Relaxed surfaces of Ti3ON3 (I-43m)

Miller indices refer to the conventional cell with roughly a = 8.5 Å. A slab's termination, or an adsorbate's site, needn't be the most stable one. Unless it was free, the lattice is the bulk crystal's, which may come from another functional.

A (100) slab (36 N, 12 O and 36 Ti atoms), relaxed in r2SCAN:
84
Lattice="8.4173 0 0 0 8.4173 0 0 0 25.5492" pbc="T T F"
O 6.964 1.453 6.883
O 1.453 6.964 6.883
N 3.308 1.048 7.56
Ti 5.328 0.965 7.6
Ti 3.125 3.125 7.567
Ti 7.452 3.089 7.6
N 5.194 3.223 7.581
N 1.048 3.308 7.56
N 7.369 5.11 7.56
N 3.223 5.194 7.581
Ti 0.965 5.328 7.6
Ti 5.292 5.292 7.567
N 5.11 7.369 7.56
Ti 3.089 7.452 7.6
N 3.17 3.17 9.48
N 5.247 5.247 9.48
Ti 3.121 1.018 9.605
N 5.205 1.036 9.577
Ti 1.018 3.121 9.605
Ti 5.26 3.157 9.589
N 7.381 3.213 9.577
N 1.036 5.205 9.577
Ti 3.157 5.26 9.589
Ti 7.4 5.296 9.605
N 3.213 7.381 9.577
Ti 5.296 7.4 9.605
O 1.218 1.218 9.78
O 7.2 7.2 9.78
O 5.42 2.997 11.538
O 2.997 5.42 11.538
Ti 1.028 1.028 11.708
N 3.171 0.963 11.739
N 0.963 3.171 11.739
N 7.454 5.246 11.739
Ti 7.389 7.389 11.708
N 5.246 7.454 11.739
N 7.38 1.038 11.813
Ti 5.229 1.093 11.756
Ti 7.324 3.188 11.756
Ti 1.093 5.229 11.756
Ti 3.188 7.324 11.756
N 1.038 7.38 11.813
N 1.038 1.038 13.736
N 7.38 7.38 13.736
N 5.246 0.963 13.81
Ti 7.389 1.028 13.841
Ti 3.188 1.093 13.794
Ti 1.093 3.188 13.794
N 7.454 3.171 13.81
N 0.963 5.246 13.81
Ti 7.324 5.229 13.794
Ti 5.229 7.324 13.794
Ti 1.028 7.389 13.841
N 3.171 7.454 13.81
O 2.997 2.997 14.011
O 5.42 5.42 14.011
O 7.2 1.218 15.769
O 1.218 7.2 15.769
Ti 5.296 1.018 15.945
Ti 7.4 3.121 15.945
Ti 1.018 5.296 15.945
Ti 3.121 7.4 15.945
N 3.213 1.036 15.972
N 1.036 3.213 15.972
Ti 3.157 3.157 15.96
N 7.381 5.205 15.972
Ti 5.26 5.26 15.96
N 5.205 7.381 15.972
N 5.247 3.17 16.069
N 3.17 5.247 16.069
Ti 3.089 0.965 17.95
Ti 0.965 3.089 17.95
Ti 7.452 5.328 17.95
Ti 5.328 7.452 17.95
N 5.11 1.048 17.989
Ti 5.292 3.125 17.982
N 3.223 3.223 17.968
N 7.369 3.308 17.989
N 1.048 5.11 17.989
N 5.194 5.194 17.968
Ti 3.125 5.292 17.982
N 3.308 7.369 17.989
O 1.453 1.453 18.666
O 6.964 6.964 18.666

A (110) slab (24 N, 8 O and 24 Ti atoms), relaxed in r2SCAN:
56
Lattice="7.2896 0 0 -2.4299 6.8727 0 0 0 26.6039" pbc="T T F"
O 4.888 3.407 7.215
N -0.711 6.683 7.538
Ti 5.462 5.14 7.666
Ti 5.18 2.603 8.844
Ti 0.783 0.767 8.907
N 4.224 0.866 8.949
Ti 0.643 6.123 8.873
N 4.376 6.066 8.897
O 1.706 2.453 9.036
N -0.647 4.363 8.954
N 6.566 1.752 10.099
Ti 5.532 0.022 10.208
Ti 0.571 3.452 10.213
N 1.757 5.192 10.325
N -0.537 6.832 10.299
Ti 3.017 1.78 10.371
N 4.267 3.404 10.391
Ti 5.467 5.14 10.514
O 4.122 5.932 11.592
N -0.528 4.243 11.745
N 4.215 0.899 11.762
N 1.843 2.655 11.835
Ti 0.637 6.04 11.831
Ti 5.406 2.507 11.876
Ti 3.034 4.326 11.852
Ti 0.596 3.371 13.206
O 6.586 1.951 13.304
N 4.206 3.362 13.29
N 1.767 5.086 13.314
O -0.356 6.86 13.3
Ti 2.98 1.686 13.398
Ti 0.562 5.932 14.728
N 1.889 2.622 14.768
Ti 5.482 2.614 14.772
N -0.557 4.274 14.841
Ti 3.068 4.302 14.752
N 4.176 0.916 14.859
O 4.218 5.863 15.011
Ti 3.023 6.868 16.09
Ti 0.673 3.438 16.233
N 1.787 5.158 16.213
N 6.621 1.771 16.305
N 4.31 3.387 16.279
Ti 3.064 1.689 16.391
Ti -1.823 5.223 16.396
N -0.537 6.774 16.504
N 4.329 0.845 17.65
O 1.744 2.426 17.568
Ti 0.462 0.994 17.696
Ti 5.559 2.647 17.731
N -0.591 4.271 17.655
N 4.261 6.147 17.707
Ti 0.727 5.751 17.76
Ti 3.025 6.863 18.937
N 6.538 1.558 19.066
O 1.583 5.744 19.389

A (100) slab (36 N, 12 O and 36 Ti atoms), relaxed in r2SCAN:
84
Lattice="8.4173 0 0 0 8.4173 0 0 0 25.4118" pbc="T T F"
N 0.994 0.994 7.277
N 7.424 7.424 7.277
N 5.231 0.914 7.516
Ti 7.415 1.003 7.521
N 7.504 3.186 7.516
N 0.914 5.231 7.516
Ti 1.003 7.415 7.521
N 3.186 7.504 7.516
Ti 3.206 1.033 7.633
O 2.967 2.967 7.558
Ti 1.033 3.206 7.633
Ti 7.385 5.211 7.633
O 5.45 5.45 7.558
Ti 5.211 7.385 7.633
O 7.259 1.158 9.343
O 1.158 7.259 9.343
Ti 3.216 3.216 9.518
Ti 5.202 5.202 9.518
N 3.235 1.051 9.552
Ti 5.302 1.083 9.622
N 5.272 3.145 9.639
Ti 7.335 3.115 9.622
N 1.051 3.235 9.552
N 7.367 5.182 9.552
Ti 1.083 5.302 9.622
N 3.145 5.272 9.639
Ti 3.115 7.335 9.622
N 5.182 7.367 9.552
N 3.167 3.167 11.574
N 5.251 5.251 11.574
Ti 3.123 1.035 11.665
N 5.179 1.048 11.659
Ti 1.035 3.123 11.665
Ti 5.229 3.189 11.719
N 7.369 3.238 11.659
N 1.048 5.179 11.659
Ti 3.189 5.229 11.719
Ti 7.382 5.295 11.665
N 3.238 7.369 11.659
Ti 5.295 7.382 11.665
O 1.195 1.195 11.771
O 7.222 7.222 11.771
O 5.404 3.014 13.641
O 3.014 5.404 13.641
Ti 1.02 1.02 13.693
Ti 5.244 1.086 13.746
Ti 7.331 3.173 13.746
Ti 1.086 5.244 13.746
Ti 3.173 7.331 13.746
Ti 7.397 7.397 13.693
N 3.161 0.97 13.753
N 7.375 1.042 13.838
N 0.97 3.161 13.753
N 7.447 5.257 13.753
N 1.042 7.375 13.838
N 5.257 7.447 13.753
N 1.064 1.064 15.773
Ti 3.126 1.094 15.79
Ti 1.094 3.126 15.79
Ti 7.324 5.291 15.79
Ti 5.291 7.324 15.79
N 7.354 7.354 15.773
N 5.259 0.974 15.86
Ti 7.424 0.993 15.894
N 7.443 3.158 15.86
N 0.974 5.259 15.86
Ti 0.993 7.424 15.894
N 3.158 7.443 15.86
O 3.05 3.05 16.068
O 5.367 5.367 16.068
Ti 5.241 1.003 17.778
Ti 7.415 3.176 17.778
Ti 1.003 5.241 17.778
Ti 3.176 7.415 17.778
N 3.295 1.023 17.895
O 7.176 1.242 17.854
Ti 3.206 3.206 17.89
N 1.023 3.295 17.895
N 7.395 5.122 17.895
Ti 5.211 5.211 17.89
O 1.242 7.176 17.854
N 5.122 7.395 17.895
N 5.202 3.215 18.135
N 3.215 5.202 18.135

A (310) slab (48 N, 16 O and 48 Ti atoms), relaxed in r2SCAN:
112
Lattice="8.4173 0 0 -4.2086 13.3089 0 0 0 25.422" pbc="T T F"
O 7.168 0.825 7.489
N 3.373 0.897 7.472
Ti 5.243 1.029 7.596
O 1.4 9.845 7.625
N 5.281 2.827 7.929
N 1.066 2.827 8.129
N 5.004 9.429 8.09
Ti 7.518 2.64 8.231
Ti 3.065 2.741 8.193
Ti 3.125 9.483 8.283
N 3.201 4.702 8.595
N -1.027 4.513 8.745
Ti 5.287 4.62 8.833
Ti -3.061 11.226 8.783
Ti 0.901 11.152 8.817
N -1.066 11.352 8.832
Ti 0.962 4.643 8.928
N 3.202 11.309 8.855
Ti 3.144 0.006 9.168
N 1.024 13.19 9.223
Ti 3.233 13.232 9.279
O 1.233 6.473 9.416
N 5.142 6.566 9.37
N -3.149 13.255 9.384
Ti 3.155 6.436 9.549
O 3.02 1.946 9.848
Ti 5.309 8.433 9.792
N 7.479 1.986 10.037
N 3.263 8.615 10.001
Ti 1.118 1.987 10.172
O -1.232 8.735 10.208
O 5.372 4.123 10.576
N -3.158 10.732 10.635
N 0.979 4 10.742
N 1.024 10.719 10.707
Ti -1.089 4.006 10.826
Ti -1.081 10.593 10.751
Ti 3.228 10.723 10.848
N 3.177 12.683 11.239
Ti 0.988 6.043 11.407
N 3.149 5.998 11.42
N -1.058 12.584 11.363
Ti -3.096 12.663 11.405
Ti 0.918 12.663 11.431
N -1.075 5.949 11.466
Ti 5.261 5.919 11.467
Ti 7.31 1.319 11.991
Ti -1.08 7.932 11.959
N 5.231 7.879 11.956
Ti 3.192 8.001 12.036
O 5.405 1.137 12.115
N 0.967 1.332 12.082
N 1.037 7.958 12.087
O 3.008 9.889 12.53
N -1.009 3.321 12.697
Ti 1.051 3.358 12.73
N -1.009 9.988 12.725
Ti 1.051 9.951 12.692
O 3.008 3.419 12.892
N 1.037 5.351 13.335
N 0.967 11.977 13.34
O -3.013 12.172 13.307
Ti 3.192 5.308 13.386
Ti -1.108 11.99 13.431
Ti -1.08 5.377 13.463
N 5.231 5.43 13.466
Ti 0.918 0.646 13.991
Ti 5.321 0.646 14.017
Ti 0.988 7.266 14.015
N 3.149 7.311 14.002
N -1.075 7.36 13.956
Ti 5.261 7.39 13.955
N 7.359 0.725 14.059
N 3.177 0.626 14.183
Ti 3.228 2.586 14.574
Ti -1.089 9.303 14.596
N 1.024 2.59 14.715
Ti 7.336 2.716 14.671
N 0.979 9.308 14.68
N 5.259 2.577 14.787
O 5.372 9.186 14.846
O -1.232 4.574 15.214
Ti 1.118 11.322 15.249
N 3.263 4.694 15.421
N -0.938 11.323 15.385
Ti 5.309 4.876 15.63
O 3.02 11.363 15.574
Ti 3.155 6.873 15.873
N 5.268 0.054 16.038
O 1.233 6.836 16.006
Ti 3.233 0.077 16.143
N 5.142 6.743 16.052
N 1.024 0.119 16.199
Ti 3.144 13.303 16.254
Ti 0.962 8.666 16.494
N 3.202 2 16.567
N 7.352 1.957 16.59
Ti 5.356 2.083 16.639
Ti 0.901 2.157 16.605
Ti 5.287 8.689 16.589
N -1.027 8.796 16.677
N 3.201 8.607 16.827
Ti 3.125 3.826 17.139
Ti 3.065 10.568 17.229
Ti -0.899 10.669 17.191
N 5.004 3.88 17.332
N 1.066 10.482 17.293
N -3.137 10.481 17.493
O 1.4 3.463 17.797
Ti -3.174 12.28 17.826
N 3.373 12.412 17.95
O -1.249 12.483 17.933

A (111) slab (60 N, 20 O and 60 Ti atoms), relaxed in r2SCAN with the first 44 atoms held:
140
Lattice="11.9039 0 0 5.9519 10.309 0 0 0 26.7559" pbc="T T F"
N 1.565 0.904 12.116
N 10.339 0.904 12.116
N 11.904 3.37 12.084
O 10.184 5.88 12.06
O 13.623 5.88 12.06
N 5.952 8.502 12.116
N 8.871 8.624 12.084
N 14.937 8.624 12.084
O 11.904 8.858 12.06
N 4.387 0.838 12.21
N 7.517 0.838 12.21
N 2.919 3.38 12.21
N 8.985 3.38 12.21
N 4.484 6.091 12.21
N 7.42 6.091 12.21
O 5.952 3.436 12.439
Ti 4.464 2.577 13.318
Ti 7.44 2.577 13.318
Ti 5.952 5.154 13.318
Ti 2.934 0.024 13.387
Ti 8.97 0.024 13.387
Ti 1.488 2.529 13.387
Ti 10.416 2.529 13.387
Ti 8.97 5.179 13.387
Ti 14.838 5.179 13.387
Ti 4.506 7.756 13.387
Ti 7.398 7.756 13.387
Ti 11.904 10.26 13.387
N 5.952 1.629 14.546
N 3.033 1.751 14.513
N 8.871 1.751 14.513
O 11.904 1.986 14.49
N 4.387 4.34 14.546
N 7.517 4.34 14.546
N 5.952 6.807 14.513
O 7.672 9.316 14.49
O 16.136 9.316 14.49
N 10.339 4.274 14.64
N 13.469 4.274 14.64
N 8.871 6.817 14.64
N 14.937 6.817 14.64
N 10.436 9.528 14.64
N 13.372 9.528 14.64
O 11.904 6.873 14.868
N 10.392 4.214 7.487
N 13.416 4.214 7.487
N 8.845 6.893 7.487
O 11.904 6.873 7.492
N 14.963 6.893 7.487
N 10.357 9.512 7.487
N 13.451 9.512 7.487
O 4.175 2.41 7.958
O 7.729 2.41 7.958
O 5.952 5.488 7.958
Ti 10.366 5.985 8.234
Ti 13.442 5.985 8.234
Ti 11.904 8.649 8.234
Ti 4.401 0.696 8.57
Ti 7.503 0.696 8.57
Ti 2.803 3.463 8.57
Ti 9.101 3.463 8.57
Ti 11.904 3.502 8.556
Ti 4.354 6.15 8.57
Ti 7.549 6.15 8.57
Ti 8.985 8.558 8.556
Ti 14.823 8.558 8.556
N 5.952 0.002 9.599
N 2.978 5.153 9.599
N 8.926 5.153 9.599
N 3.027 0.016 9.741
N 8.877 0.016 9.741
N 1.528 2.613 9.741
N 10.376 2.613 9.741
N 11.904 5.023 9.693
N 4.453 7.68 9.741
N 7.451 7.68 9.741
N 10.302 7.798 9.693
N 13.506 7.798 9.693
O 0 0 9.868
Ti 11.904 1.683 10.871
Ti 7.41 9.467 10.871
Ti 16.398 9.467 10.871
Ti 2.92 1.686 11.033
Ti 8.984 1.686 11.033
Ti 10.459 4.294 11.011
Ti 13.348 4.294 11.011
Ti 5.952 6.937 11.033
Ti 8.949 6.911 11.011
Ti 14.859 6.911 11.011
Ti 10.393 9.413 11.011
Ti 13.414 9.413 11.011
Ti 10.411 6.011 15.724
Ti 13.397 6.011 15.724
Ti 11.904 8.597 15.724
Ti 4.535 0.895 15.81
Ti 7.369 0.895 15.81
Ti 11.904 3.421 15.78
Ti 3.042 3.48 15.81
Ti 8.862 3.48 15.81
Ti 4.459 5.934 15.81
Ti 7.444 5.934 15.81
Ti 8.914 8.599 15.78
Ti 14.893 8.599 15.78
N 8.966 5.177 16.866
N 14.841 5.177 16.866
N 11.904 10.265 16.866
O 4.215 2.434 16.998
O 7.689 2.434 16.998
N 11.904 5.116 17.022
O 5.952 5.442 16.998
N 10.382 7.751 17.022
N 13.425 7.751 17.022
N 10.424 2.675 17.09
N 13.384 2.675 17.09
N 7.529 7.69 17.09
N 16.279 7.69 17.09
N 9.009 10.253 17.09
N 14.799 10.253 17.09
O 0 0 17.548
Ti 2.762 1.595 17.96
Ti 9.142 1.595 17.96
Ti 5.952 7.12 17.96
Ti 10.531 4.407 18.267
Ti 13.277 4.407 18.267
Ti 9.082 6.916 18.267
Ti 14.725 6.916 18.267
Ti 10.455 9.294 18.267
Ti 13.352 9.294 18.267
Ti 11.904 1.714 18.583
Ti 7.436 9.452 18.583
Ti 16.372 9.452 18.583
N 11.904 3.597 19.245
N 9.067 8.51 19.245
N 14.74 8.51 19.245
N 1.653 0.955 19.318
N 10.25 0.955 19.318
N 5.952 8.4 19.318
O 9.664 5.58 19.372
O 14.144 5.58 19.372
O 11.904 9.459 19.372

A (211) slab (36 N, 12 O and 36 Ti atoms), relaxed in r2SCAN with the first 43 atoms held:
84
Lattice="7.2896 0 0 0 11.9039 0 0 0 25.7014" pbc="T T F"
N 4.214 5.952 10.664
Ti 0.556 0 10.753
Ti 0.624 3.018 10.778
N 4.181 3.033 10.786
Ti 0.624 8.886 10.778
N 4.181 8.871 10.786
O 4.158 0 11.021
O 6.588 4.232 11.479
O 6.588 7.672 11.479
Ti 3.055 1.488 11.564
Ti 2.986 4.464 11.613
Ti 2.986 7.44 11.613
Ti 3.055 10.416 11.564
N 6.737 1.468 11.69
N 6.737 10.436 11.69
N 1.751 0 12.405
Ti 5.484 0 12.423
N 1.877 2.919 12.415
N 1.877 8.985 12.415
Ti 5.485 3.018 12.495
O 2.106 5.952 12.471
Ti 5.485 8.886 12.495
N 4.307 1.565 13.309
N 4.307 10.339 13.309
Ti 0.625 1.446 13.355
N 4.214 4.387 13.375
N 4.214 7.517 13.375
Ti 0.625 10.458 13.355
N 6.644 0 14.1
Ti 3.054 2.934 14.214
N 6.611 2.919 14.223
Ti 2.986 5.952 14.189
Ti 3.054 8.97 14.214
N 6.611 8.985 14.223
O 6.588 5.952 14.457
O 1.728 1.72 14.915
O 1.728 10.184 14.915
Ti 5.416 1.488 15.049
Ti 5.485 4.464 15
Ti 5.485 7.44 15
Ti 5.416 10.416 15.049
N 1.877 4.484 15.126
N 1.877 7.42 15.126
N 1.73 2.966 7.535
O 1.746 5.952 7.506
N 1.73 8.938 7.535
O 7.172 0 8.33
Ti 0.602 1.73 8.348
Ti 0.764 4.506 8.289
Ti 0.764 7.398 8.289
Ti 0.602 10.174 8.348
N 4.24 4.396 8.354
N 4.24 7.508 8.354
Ti 3.25 5.952 8.827
Ti 3.087 3.04 8.99
N 6.819 3.112 9.028
N 6.702 5.952 9
N 6.819 8.792 9.028
Ti 3.087 8.863 8.99
Ti 5.536 4.51 9.789
Ti 5.536 7.394 9.789
N 1.776 1.533 9.893
N 1.921 4.385 9.854
N 1.921 7.519 9.854
N 1.776 10.371 9.893
Ti 0.529 3.023 15.723
Ti 0.529 8.881 15.723
N 4.333 3.01 15.87
N 4.212 5.952 15.898
N 4.333 8.894 15.87
Ti 0.669 5.952 16.006
O 4.701 0 16.23
N 6.721 4.395 16.698
N 6.721 7.508 16.698
N 6.752 1.706 16.864
Ti 3.161 4.587 16.869
Ti 3.161 7.316 16.869
N 6.752 10.198 16.864
Ti 6.147 0 17.335
Ti 5.526 3.2 17.455
N 1.987 5.952 17.461
Ti 5.526 8.704 17.455
O 4.092 3.905 18.344
O 4.092 7.999 18.344

A (100) slab (24 N, 8 O and 24 Ti atoms), relaxed in RPBE:
56
Lattice="8.5158 0 0 0 8.5158 0 0 0 21.432" pbc="T T F"
O 7.019 1.496 6.864
O 1.496 7.019 6.864
Ti 5.385 0.968 7.617
N 3.347 1.058 7.574
Ti 7.548 3.131 7.617
Ti 3.164 3.164 7.599
N 1.058 3.347 7.574
N 5.245 3.271 7.598
N 3.271 5.245 7.598
N 7.458 5.168 7.574
Ti 0.968 5.385 7.617
Ti 5.352 5.352 7.599
Ti 3.131 7.548 7.617
N 5.168 7.458 7.574
N 3.209 3.209 9.522
N 5.306 5.306 9.522
N 5.279 1.045 9.611
Ti 5.33 3.186 9.607
N 7.471 3.236 9.611
N 1.045 5.279 9.611
Ti 3.186 5.33 9.607
N 3.236 7.471 9.611
Ti 3.153 1.029 9.65
Ti 1.029 3.153 9.65
Ti 7.487 5.363 9.65
Ti 5.363 7.487 9.65
O 1.232 1.232 9.827
O 7.284 7.284 9.827
O 5.49 3.026 11.605
O 3.026 5.49 11.605
N 3.213 1.022 11.821
Ti 1.072 1.072 11.825
Ti 5.287 1.105 11.782
N 1.022 3.213 11.821
Ti 7.411 3.229 11.782
Ti 1.105 5.287 11.782
N 7.494 5.303 11.821
Ti 3.229 7.411 11.782
Ti 7.444 7.444 11.825
N 5.303 7.494 11.821
N 7.467 1.048 11.91
N 1.048 7.467 11.91
N 0.987 0.987 13.834
Ti 3.29 1.127 13.815
Ti 7.422 1.094 13.833
Ti 1.127 3.29 13.815
Ti 7.389 5.226 13.815
Ti 1.094 7.422 13.833
Ti 5.226 7.389 13.815
N 7.529 7.529 13.834
N 5.316 0.911 13.858
N 7.605 3.2 13.858
N 0.911 5.316 13.858
N 3.2 7.605 13.858
O 2.761 2.761 14.568
O 5.754 5.754 14.568

A (100) slab with N added as an adsorbate (25 N, 8 O and 24 Ti atoms), relaxed in RPBE with the first 28 atoms held:
57
Lattice="8.5158 0 0 0 8.5158 0 0 0 21.432" pbc="T T F"
O 7.019 1.496 5.614
O 1.496 7.019 5.614
N 3.347 1.058 6.324
Ti 3.164 3.164 6.349
N 1.058 3.347 6.324
N 5.245 3.271 6.348
N 3.271 5.245 6.348
N 7.458 5.168 6.324
Ti 5.352 5.352 6.349
N 5.168 7.458 6.324
Ti 5.385 0.968 6.367
Ti 7.548 3.131 6.367
Ti 0.968 5.385 6.367
Ti 3.131 7.548 6.367
N 3.209 3.209 8.272
N 5.306 5.306 8.272
Ti 3.153 1.029 8.4
N 5.279 1.045 8.361
Ti 1.029 3.153 8.4
Ti 5.33 3.186 8.357
N 7.471 3.236 8.361
N 1.045 5.279 8.361
Ti 3.186 5.33 8.357
Ti 7.487 5.363 8.4
N 3.236 7.471 8.361
Ti 5.363 7.487 8.4
O 1.232 1.232 8.577
O 7.284 7.284 8.577
O 5.488 3.043 10.327
O 3.029 5.487 10.356
Ti 1 1.052 10.52
N 1.015 3.212 10.545
Ti 7.407 3.184 10.528
Ti 1.1 5.278 10.493
N 3.185 1.01 10.579
Ti 5.329 1.1 10.646
N 7.486 5.29 10.558
Ti 3.263 7.398 10.554
N 5.293 7.513 10.591
Ti 7.436 7.459 10.581
N 7.468 1.058 10.659
N 1.036 7.443 10.65
Ti 3.074 1.118 12.536
Ti 1.126 3.311 12.545
Ti 7.379 5.222 12.531
N 1.016 0.982 12.589
N 5.328 1.07 12.573
N 7.616 3.196 12.61
N 0.914 5.308 12.595
Ti 1.08 7.342 12.568
N 7.556 7.466 12.565
N 3.201 7.607 12.619
Ti 7.473 1.107 12.685
Ti 5.252 7.393 12.717
O 2.776 2.813 13.268
O 5.719 5.703 13.279
N 5.695 0.632 13.784

A (100) slab with N added as an adsorbate (25 N, 8 O and 24 Ti atoms), relaxed in RPBE with the first 28 atoms held:
57
Lattice="8.5158 0 0 0 8.5158 0 0 0 21.432" pbc="T T F"
O 7.019 1.496 5.614
O 1.496 7.019 5.614
N 3.347 1.058 6.324
Ti 3.164 3.164 6.349
N 1.058 3.347 6.324
N 5.245 3.271 6.348
N 3.271 5.245 6.348
N 7.458 5.168 6.324
Ti 5.352 5.352 6.349
N 5.168 7.458 6.324
Ti 5.385 0.968 6.367
Ti 7.548 3.131 6.367
Ti 0.968 5.385 6.367
Ti 3.131 7.548 6.367
N 3.209 3.209 8.272
N 5.306 5.306 8.272
Ti 3.153 1.029 8.4
N 5.279 1.045 8.361
Ti 1.029 3.153 8.4
Ti 5.33 3.186 8.357
N 7.471 3.236 8.361
N 1.045 5.279 8.361
Ti 3.186 5.33 8.357
Ti 7.487 5.363 8.4
N 3.236 7.471 8.361
Ti 5.363 7.487 8.4
O 1.232 1.232 8.577
O 7.284 7.284 8.577
O 5.489 3.039 10.342
O 3.017 5.481 10.337
Ti 5.283 1.117 10.541
Ti 7.418 3.228 10.491
Ti 1.108 5.313 10.522
N 7.487 5.3 10.548
Ti 7.435 7.465 10.529
N 3.23 1.015 10.586
Ti 1.081 1.075 10.583
N 7.474 1.072 10.644
N 1.037 3.218 10.563
Ti 3.253 7.426 10.64
N 5.314 7.49 10.578
N 1.014 7.462 10.681
Ti 1.145 3.294 12.546
Ti 7.373 5.194 12.537
N 0.985 0.986 12.605
N 5.362 0.995 12.562
Ti 7.426 1.183 12.57
N 7.605 3.206 12.599
N 0.884 5.322 12.614
Ti 0.921 7.412 12.61
N 3.196 7.483 12.569
N 7.483 7.532 12.599
Ti 3.343 1.15 12.691
Ti 5.304 7.408 12.677
O 2.786 2.812 13.305
O 5.733 5.705 13.279
N 3.547 7.897 13.792
